Relaxed structures: Ag(001) on TiO2(100) (rutile structure)

The metal film is strained to fit the substrate, and the learned potential PET-MAD placed it. DFT then relaxed the substrate's upper half and the film's two nearest planes, with the rest of the film rigid.

The substrate's slab alone (48 O and 24 Ti atoms), relaxed in r2SCAN+rVV10:
72
Lattice="0 8.8555 0 -9.1667 0 0 0 0 28.3605" pbc="T T F"
O -7.551 0 5.5
O -2.967 0 5.5
O -7.551 2.952 5.5
O -2.967 2.952 5.5
O -7.551 5.904 5.5
O -2.967 5.904 5.5
Ti -7.053 1.476 6.474
Ti -2.47 1.476 6.474
Ti -7.053 4.428 6.474
Ti -2.47 4.428 6.474
Ti -7.053 7.38 6.474
Ti -2.47 7.38 6.474
O -5.864 -0.001 7.274
O -1.281 -0.001 7.274
O -5.864 2.951 7.274
O -1.281 2.951 7.274
O -5.864 5.903 7.274
O -1.281 5.903 7.274
O -8.244 1.476 7.854
O -3.66 1.476 7.854
O -8.244 4.428 7.854
O -3.66 4.428 7.854
O -8.244 7.38 7.854
O -3.66 7.38 7.854
Ti -4.718 0.001 8.718
Ti -0.134 0.001 8.718
Ti -4.718 2.953 8.718
Ti -0.134 2.953 8.718
Ti -4.718 5.904 8.718
Ti -0.134 5.904 8.718
O -5.48 1.476 9.639
O -0.897 1.476 9.639
O -5.48 4.428 9.639
O -0.897 4.428 9.639
O -5.48 7.38 9.639
O -0.897 7.38 9.639
O -7.781 0 10.172
O -3.198 0 10.172
O -7.781 2.952 10.172
O -3.198 2.952 10.172
O -7.781 5.904 10.172
O -3.198 5.904 10.172
Ti -7.004 1.476 11.079
Ti -2.421 1.476 11.079
Ti -7.004 4.427 11.079
Ti -2.421 4.427 11.079
Ti -7.004 7.379 11.079
Ti -2.421 7.379 11.079
O -5.937 0 11.932
O -1.354 0 11.932
O -5.937 2.952 11.932
O -1.354 2.952 11.932
O -5.937 5.904 11.932
O -1.354 5.904 11.932
O -8.14 1.476 12.531
O -3.557 1.476 12.531
O -8.14 4.428 12.531
O -3.557 4.428 12.531
O -8.14 7.38 12.531
O -3.557 7.38 12.531
Ti -4.754 0 13.32
Ti -0.171 0 13.32
Ti -4.754 2.952 13.32
Ti -0.171 2.952 13.32
Ti -4.754 5.904 13.32
Ti -0.171 5.904 13.32
O -5.258 1.476 14.29
O -0.674 1.476 14.29
O -5.258 4.428 14.29
O -0.674 4.428 14.29
O -5.258 7.38 14.29
O -0.674 7.38 14.29

The strained film alone (40 Ag atoms), relaxed in r2SCAN+rVV10:
40
Lattice="0 8.8555 0 -9.1667 0 0 0 0 28.3605" pbc="T T F"
Ag -7.452 0.118 16.359
Ag -4.702 1.004 16.359
Ag -1.952 1.889 16.359
Ag -8.368 2.775 16.359
Ag -5.619 3.661 16.359
Ag -2.869 4.546 16.359
Ag -0.119 5.432 16.359
Ag -6.535 6.317 16.359
Ag -3.785 7.203 16.359
Ag -1.035 8.088 16.359
Ag -2.867 0.118 18.423
Ag -0.117 1.003 18.423
Ag -6.534 1.889 18.423
Ag -3.784 2.774 18.423
Ag -1.034 3.66 18.423
Ag -7.451 4.545 18.423
Ag -4.701 5.431 18.423
Ag -1.951 6.317 18.423
Ag -8.367 7.202 18.423
Ag -5.617 8.088 18.423
Ag -7.45 0.118 20.532
Ag -4.7 1.003 20.532
Ag -1.95 1.889 20.532
Ag -8.367 2.774 20.532
Ag -5.617 3.66 20.532
Ag -2.867 4.545 20.532
Ag -0.117 5.431 20.532
Ag -6.534 6.316 20.532
Ag -3.784 7.202 20.532
Ag -1.034 8.087 20.532
Ag -2.867 0.118 22.569
Ag -0.117 1.003 22.569
Ag -6.534 1.889 22.569
Ag -3.784 2.774 22.569
Ag -1.034 3.66 22.569
Ag -7.45 4.545 22.569
Ag -4.7 5.431 22.569
Ag -1.95 6.316 22.569
Ag -8.367 7.202 22.569
Ag -5.617 8.088 22.569
